Relaxed structures: Cs2MoOBr5

In Cs2MoOBr5, every Cs atom was replaced by Na, K or Rb. Each began in the structure of Cs2MoOBr5, and the atoms and the lattice relaxed within its symmetry.

Cs2MoOBr5 (I4mm), spin-polarized, relaxed in mBEEF (VASP):
{"group": "I4mm", "cell": {"a": 7.754, "c": 10.964}, "sites": [["Br", "2a", 0, 0, 0.5183], ["Br", "8c", 0.2335, 0.2335, 0.7505], ["Cs", "4b", 0, 0.5, 0.0008], ["Mo", "2a", 0, 0, 0.7695], ["O", "2a", 0, 0, 0.9218]]}

Na2MoOBr5 (I4mm), spin-polarized, not the ground state, unstable to distortion according to a learned potential, relaxed in PBEsol (our DFT code) (doubtful: two programs disagree under PBEsol):
{"group": "I4mm", "cell": {"a": 7.304, "c": 10.335}, "sites": [["Br", "2a", 0, 0, 0.4888], ["Br", "8c", 0.2463, 0.2463, 0.7264], ["Mo", "2a", 0, 0, 0.7467], ["Na", "4b", 0, 0.5, 0.0815], ["O", "2a", 0, 0, 0.9091]]}

Na2MoOBr5 (I4mm), spin-polarized, not the ground state, unstable to distortion according to a learned potential, relaxed in r2SCAN (our DFT code) (doubtful: it relaxed to a cell whose proportions differ from the given one's by over 8%):
{"group": "I4mm", "cell": {"a": 7.449, "c": 10.494}, "sites": [["Br", "2a", 0, 0, 0.4878], ["Br", "8c", 0.2442, 0.2442, 0.7244], ["Mo", "2a", 0, 0, 0.7426], ["Na", "4b", 0, 0.5, 0.0917], ["O", "2a", 0, 0, 0.9018]]}

Na2MoOBr5 (I4mm), spin-polarized, not the ground state, unstable to distortion according to a learned potential, relaxed in mBEEF (VASP) (doubtful: it relaxed to a cell whose proportions differ from the given one's by over 8%):
{"group": "I4mm", "cell": {"a": 7.569, "c": 10.464}, "sites": [["Br", "2a", 0, 0, 0.4827], ["Br", "8c", 0.2412, 0.2412, 0.719], ["Mo", "2a", 0, 0, 0.7346], ["Na", "4b", 0, 0.5, 0.113], ["O", "2a", 0, 0, 0.8939]]}

K2MoOBr5 (I4mm), spin-polarized, unstable to distortion according to a learned potential, relaxed in PBEsol (our DFT code):
{"group": "I4mm", "cell": {"a": 7.361, "c": 9.77}, "sites": [["Br", "2a", 0, 0, 0.4986], ["Br", "8c", 0.2431, 0.2431, 0.7491], ["K", "4b", 0, 0.5, 0.4995], ["Mo", "2a", 0, 0, 0.7734], ["O", "2a", 0, 0, 0.9457]]}

K2MoOBr5 (I4mm), spin-polarized, unstable to distortion according to a learned potential, relaxed in r2SCAN (our DFT code):
{"group": "I4mm", "cell": {"a": 7.488, "c": 9.817}, "sites": [["Br", "2a", 0, 0, 0.4983], ["Br", "8c", 0.2414, 0.2414, 0.7498], ["K", "4b", 0, 0.5, 0.4998], ["Mo", "2a", 0, 0, 0.7726], ["O", "2a", 0, 0, 0.9434]]}

K2MoOBr5 (I4mm), spin-polarized, unstable to distortion according to a learned potential, relaxed in mBEEF (VASP):
{"group": "I4mm", "cell": {"a": 7.575, "c": 9.838}, "sites": [["Br", "2a", 0, 0, 0.4992], ["Br", "8c", 0.2387, 0.2387, 0.7498], ["K", "4b", 0, 0.5, 0.0008], ["Mo", "2a", 0, 0, 0.7716], ["O", "2a", 0, 0, 0.9416]]}

Rb2MoOBr5 (I4mm), spin-polarized, relaxed in mBEEF (VASP):
{"group": "I4mm", "cell": {"a": 7.63, "c": 10.319}, "sites": [["Br", "2a", 0, 0, 0.5076], ["Br", "8c", 0.2371, 0.2371, 0.7501], ["Mo", "2a", 0, 0, 0.7706], ["O", "2a", 0, 0, 0.9325], ["Rb", "4b", 0, 0.5, 0.0009]]}

Rb2MoOBr5 (I4mm), held on the lattice of Cs2MoOBr5, spin-polarized, relaxed in HSE06 (our DFT code):
{"group": "I4mm", "cell": {"a": 7.738, "c": 10.893}, "sites": [["Br", "2a", 0, 0, 0.5181], ["Br", "8c", 0.2331, 0.2331, 0.7504], ["Mo", "2a", 0, 0, 0.7703], ["O", "2a", 0, 0, 0.9223], ["Rb", "4b", 0, 0.5, 0.0005]]}

Rb2MoOBr5 (I4mm), held on the lattice of Cs2MoOBr5, spin-polarized, relaxed in PBEsol (our DFT code):
{"group": "I4mm", "cell": {"a": 7.48, "c": 10.58}, "sites": [["Br", "2a", 0, 0, 0.5132], ["Br", "8c", 0.2396, 0.2396, 0.7495], ["Mo", "2a", 0, 0, 0.7715], ["O", "2a", 0, 0, 0.9304], ["Rb", "4b", 0, 0.5, 0]]}

Rb2MoOBr5 (I4mm), held on the lattice of Cs2MoOBr5, spin-polarized, relaxed in r2SCAN (our DFT code):
{"group": "I4mm", "cell": {"a": 7.62, "c": 10.764}, "sites": [["Br", "2a", 0, 0, 0.5146], ["Br", "8c", 0.2376, 0.2376, 0.7503], ["Mo", "2a", 0, 0, 0.7706], ["O", "2a", 0, 0, 0.926], ["Rb", "4b", 0, 0.5, 0.0003]]}

Rb2MoOBr5 (I4mm), held on the lattice of Cs2MoOBr5, spin-polarized, relaxed in mBEEF (VASP):
{"group": "I4mm", "cell": {"a": 7.756, "c": 10.96}, "sites": [["Br", "2a", 0, 0, 0.518], ["Br", "8c", 0.2337, 0.2337, 0.7506], ["Mo", "2a", 0, 0, 0.7695], ["O", "2a", 0, 0, 0.9217], ["Rb", "4b", 0, 0.5, 0.0007]]}
